Relaxed structures: Fd-3m LiGa(111) on R-3m Bi4Se3(0001)

1 cell of LiGa(111) on 1 of Bi4Se3(0001), with [1-10] along [1-210]; the film is strained by −1.5% and −1.5% in the plane and +0.5% along its normal. The learned potential PET-MAD placed the film on the substrate, for up to three pairs of terminations. DFT then relaxed up to 6 Å on each side of the interface, with the rest of the substrate held and the rest of the film rigid, and the same atoms of each slab alone.

The interface (4 Bi, 8 Ga, 8 Li and 3 Se atoms), relaxed in r2SCAN+rVV10:
23
Lattice="4.2748 0 0 -2.1374 3.7021 0 0 0 40.32" pbc="T T F"
Bi 2.138 1.234 6.777
Bi 0.002 0 8.525
Se 0.001 2.469 11.121
Bi 2.137 1.234 12.622
Se 2.145 3.609 14.469
Bi 0.012 3.448 16.403
Se 0.008 0.028 18.69
Li 2.148 1.312 19.162
Ga 2.152 3.583 21.156
Ga -0.02 2.372 21.894
Li 2.133 1.131 22.562
Li 2.145 3.603 23.709
Ga 0.021 2.365 24.57
Ga 2.128 1.148 25.45
Li 2.128 3.616 26.343
Li -0.009 2.382 27.233
Ga 2.129 1.148 28.126
Ga 2.128 3.614 29.001
Li -0.013 2.38 29.901
Li 2.127 1.146 30.853
Ga 2.129 3.613 31.821
Ga -0.01 2.379 32.539
Li 2.126 1.149 33.607

The slab of R-3m Bi4Se3(0001) alone (4 Bi and 3 Se atoms), relaxed in r2SCAN+rVV10:
7
Lattice="4.2748 0 0 -2.1374 3.7021 0 0 0 25.6" pbc="T T F"
Bi 2.138 1.234 7.285
Bi 0.002 0 9.033
Se 0.001 2.469 11.629
Bi 2.137 1.234 13.13
Se -2.125 3.696 14.978
Bi 0.002 2.467 16.865
Se 2.146 1.229 18.335

The strained slab of Fd-3m LiGa(111) alone (8 Ga and 8 Li atoms), relaxed in r2SCAN+rVV10:
16
Lattice="4.2748 0 0 -2.1374 3.7021 0 0 0 26.88" pbc="T T F"
Li 2.146 1.14 6.478
Ga 2.152 3.605 7.62
Ga -0.029 2.395 8.325
Li 2.129 1.149 9.312
Li 2.152 3.603 10.309
Ga 0.033 2.358 11.222
Ga 2.144 1.138 12.099
Li 2.144 3.606 12.992
Li 0.007 2.372 13.882
Ga 2.145 1.138 14.775
Ga 2.144 3.604 15.65
Li 0.003 2.37 16.55
Li 2.143 1.137 17.502
Ga 2.145 3.603 18.47
Ga 0.006 2.369 19.188
Li 2.142 1.139 20.256

The interface (4 Bi, 8 Ga, 8 Li and 3 Se atoms), relaxed in r2SCAN+rVV10:
23
Lattice="4.2748 0 0 -2.1374 3.7021 0 0 0 40.32" pbc="T T F"
Se 0.002 0.004 6.935
Bi 0.003 2.473 8.398
Se 2.14 1.237 10.294
Bi 0 0 12.115
Se 0.007 2.466 13.649
Bi 2.187 1.205 16.006
Bi -2.085 3.671 17.796
Li 2.185 1.199 19.718
Ga -2.092 3.666 20.984
Ga 0.022 2.445 21.648
Li 2.184 1.197 22.571
Li -2.062 3.648 23.627
Ga 0.092 2.404 24.427
Ga 2.203 1.185 25.341
Li -2.072 3.654 26.234
Li 0.066 2.42 27.124
Ga 2.203 1.185 28.017
Ga -2.072 3.652 28.892
Li 0.062 2.418 29.793
Li 2.201 1.184 30.744
Ga -2.071 3.651 31.712
Ga 0.065 2.417 32.431
Li 2.2 1.186 33.498

The slab of R-3m Bi4Se3(0001) alone (4 Bi and 3 Se atoms), relaxed in r2SCAN+rVV10:
7
Lattice="4.2748 0 0 -2.1374 3.7021 0 0 0 25.6" pbc="T T F"
Se 0.002 0.004 7.27
Bi 0.003 2.473 8.732
Se 2.14 1.237 10.628
Bi 0 0 12.45
Se 0.001 2.47 13.966
Bi 2.17 1.221 16.576
Bi -2.103 3.688 18.289
